Relaxed surfaces of LuCo (I41/amd)

Miller indices refer to the conventional cell with roughly a = 4.5 Å, c = 15.2 Å. A slab's termination, or an adsorbate's site, needn't be the most stable one. Unless it was free, the lattice is the bulk crystal's, which may come from another functional.

A (001) slab (8 Co and 8 Lu atoms), relaxed in r2SCAN:
16
Lattice="4.4982 0 0 0 4.4982 0 0 0 29.3097" pbc="T T F"
Lu 0 1.125 7.752
Co 2.249 0.006 8.878
Co 2.249 2.244 8.878
Lu 0 3.374 10.188
Lu 2.249 1.125 11.427
Co 1.126 3.374 12.738
Co 3.372 3.374 12.738
Lu 0 1.125 13.981
Lu 2.249 3.374 15.329
Co 0 0.002 16.572
Co 0 2.247 16.572
Lu 2.249 1.125 17.883
Lu 0 3.374 19.122
Co 1.13 1.125 20.432
Co 3.368 1.125 20.432
Lu 2.249 3.374 21.558

A (100) slab (40 Co and 40 Lu atoms, net moment 5.3 μB), relaxed in r2SCAN:
80
Lattice="8.9965 0 0 0 15.3922 0 0 0 26.4856" pbc="T T F"
Co 5.639 2.089 8.147
Co 3.345 13.301 8.321
Co 2.171 0.031 8.613
Lu 8.291 2.591 8.645
Lu 0.73 12.776 8.583
Co 6.86 15.377 8.575
Co 4.512 0.017 8.718
Lu 5.864 12.728 8.735
Lu 3.126 2.682 8.774
Lu 1.199 6.245 8.924
Lu 5.534 6.19 8.887
Lu 7.894 9.112 8.885
Lu 3.354 9.2 8.891
Co 0.019 15.39 9.067
Co 5.649 3.682 9.694
Co 3.369 11.662 9.825
Co 7.867 11.498 9.925
Co 1.145 3.882 10.043
Lu 5.729 1.214 10.899
Co 2.245 7.725 10.936
Co 4.492 7.689 10.89
Co 6.743 7.666 10.889
Co 8.994 7.698 10.944
Lu 3.23 14.158 10.923
Lu 7.871 5.053 10.97
Lu 5.623 10.278 11.032
Lu 1.122 10.359 11.034
Lu 1.113 1.298 11.122
Lu 3.375 5.093 11.135
Lu 7.942 14.09 11.091
Co 5.628 3.838 11.954
Co 3.37 11.513 12.093
Co 7.865 11.53 12.132
Co 1.133 3.883 12.269
Lu 5.574 12.824 13.146
Co 6.747 0.013 13.195
Lu 3.374 2.517 13.243
Lu 7.872 2.602 13.243
Lu 5.7 6.455 13.219
Lu 3.374 8.916 13.243
Lu 7.872 8.962 13.243
Co 4.496 15.368 13.154
Co 0 0.013 13.291
Lu 1.048 6.455 13.267
Lu 1.173 12.824 13.34
Co 2.252 15.368 13.331
Co 5.614 3.883 14.217
Co 3.377 11.513 14.393
Co 7.879 11.53 14.354
Co 1.119 3.838 14.532
Lu 5.634 1.298 15.364
Lu 3.372 5.093 15.351
Lu 7.801 14.09 15.394
Lu 7.873 5.053 15.516
Co 4.502 7.725 15.55
Co 6.75 7.698 15.542
Lu 1.124 10.278 15.453
Lu 5.625 10.359 15.452
Lu 1.019 1.214 15.587
Co 0.004 7.666 15.596
Co 2.256 7.689 15.595
Lu 3.517 14.158 15.562
Co 5.602 3.882 16.443
Co 7.877 11.498 16.56
Co 3.379 11.662 16.661
Co 1.098 3.682 16.792
Co 6.728 15.39 17.419
Lu 1.214 6.19 17.599
Lu 5.549 6.245 17.562
Lu 7.849 9.112 17.601
Lu 3.393 9.2 17.594
Lu 3.621 2.682 17.711
Co 2.236 0.017 17.768
Lu 7.453 2.591 17.841
Lu 0.883 12.728 17.75
Co 4.577 0.031 17.873
Lu 6.017 12.776 17.903
Co 8.884 15.377 17.911
Co 3.402 13.301 18.165
Co 1.109 2.089 18.339

A (103) slab (32 Co and 32 Lu atoms, net moment 1 μB), relaxed in r2SCAN:
64
Lattice="4.4982 0 0 0 20.4702 0 0 0 28.7958" pbc="T T F"
Lu 1.125 6.525 7.641
Co 3.374 8.158 7.726
Lu 1.125 9.886 7.693
Lu 3.374 3.766 8.56
Lu 1.125 13.846 8.753
Co 3.374 6.46 9.211
Co 1.125 16.65 9.31
Co 2.276 1.415 9.353
Co 4.472 1.415 9.353
Co 2.254 11.566 9.428
Co 4.493 11.566 9.428
Lu 3.374 9.13 10.234
Lu 1.125 19.36 10.165
Lu 3.374 16.825 10.915
Lu 1.125 3.249 11.037
Co 3.374 5.012 10.957
Lu 1.125 6.64 11.001
Co 1.125 15.198 11.029
Lu 3.374 13.444 11.206
Lu 3.374 0.791 11.813
Lu 1.125 11.017 11.905
Co 0 18.804 12.635
Co 2.249 18.804 12.635
Co 3.374 3.52 12.665
Co 0.001 8.588 12.735
Co 2.248 8.588 12.735
Co 1.125 13.748 12.76
Lu 3.374 6.171 13.561
Lu 1.125 16.393 13.585
Lu 1.125 0.319 14.297
Co 3.374 2.003 14.349
Lu 1.125 3.702 14.352
Lu 3.374 10.55 14.444
Co 1.125 12.248 14.447
Lu 3.374 13.932 14.499
Lu 1.125 8.081 15.235
Lu 3.374 18.329 15.211
Co 3.374 0.504 16.036
Co 2.25 5.664 16.061
Co 4.498 5.664 16.061
Co 1.125 10.732 16.131
Co 0 15.917 16.161
Co 2.249 15.917 16.161
Lu 3.374 3.235 16.891
Lu 1.125 13.461 16.983
Lu 1.125 0.808 17.59
Lu 3.374 7.611 17.795
Co 1.125 9.24 17.839
Lu 3.374 11.003 17.759
Co 3.374 19.524 17.767
Lu 1.125 17.897 17.881
Lu 1.125 5.122 18.562
Lu 3.374 15.362 18.63
Co 0.005 2.686 19.368
Co 2.244 2.686 19.368
Co 0.027 12.836 19.443
Co 2.222 12.836 19.443
Co 3.374 18.072 19.485
Co 1.125 7.792 19.585
Lu 3.374 0.405 20.043
Lu 1.125 10.485 20.236
Lu 3.374 4.365 21.102
Co 1.125 6.093 21.07
Lu 3.374 7.727 21.155

A (101) slab (24 Co and 24 Lu atoms, net moment 0.4 μB), relaxed in r2SCAN:
48
Lattice="8.3275 0 0 2.4298 8.6622 0 0 0 28.193" pbc="T T F"
Co 5.211 6.705 7.543
Lu 1.482 3.06 8.315
Lu 2.6 7.441 8.299
Lu 5.615 4.213 8.93
Lu 6.82 8.637 8.951
Co 4.792 6.819 9.733
Co 7.042 0.38 9.808
Co 3.569 2.502 9.819
Co 7.693 2.526 9.801
Co 8.306 4.693 9.765
Co 8.858 6.874 9.825
Lu 1.474 0.75 10.624
Lu 2.697 5.076 10.606
Lu 5.632 1.933 11.586
Lu 6.835 6.246 11.567
Co 4.184 6.999 11.904
Co 2.949 2.673 11.956
Lu 8.563 3.446 12.257
Lu 9.773 7.768 12.257
Lu 3.215 0.262 13.427
Lu 4.43 4.598 13.427
Co 5.898 0.682 14.096
Co 2.339 2.848 14.118
Co 6.51 2.848 14.101
Co 7.113 5.013 14.096
Co 3.558 7.177 14.075
Co 7.715 7.178 14.092
Lu 8.58 1.101 14.766
Lu 9.796 5.427 14.765
Lu 4.452 2.258 15.936
Lu 5.662 6.579 15.936
Co 2.949 7.352 16.237
Co 1.713 3.026 16.289
Lu 7.39 3.78 16.626
Lu 8.593 8.093 16.607
Lu 1.994 0.613 17.569
Lu 3.2 4.95 17.587
Co 4.753 0.983 18.385
Co 5.367 3.152 18.368
Co 5.919 5.333 18.428
Co 2.329 7.523 18.374
Co 6.532 7.499 18.392
Co 1.106 3.206 18.46
Lu 7.405 1.389 19.242
Lu 8.61 5.812 19.263
Lu 3.297 2.585 19.894
Lu 4.416 6.965 19.878
Co 9.014 3.321 20.65
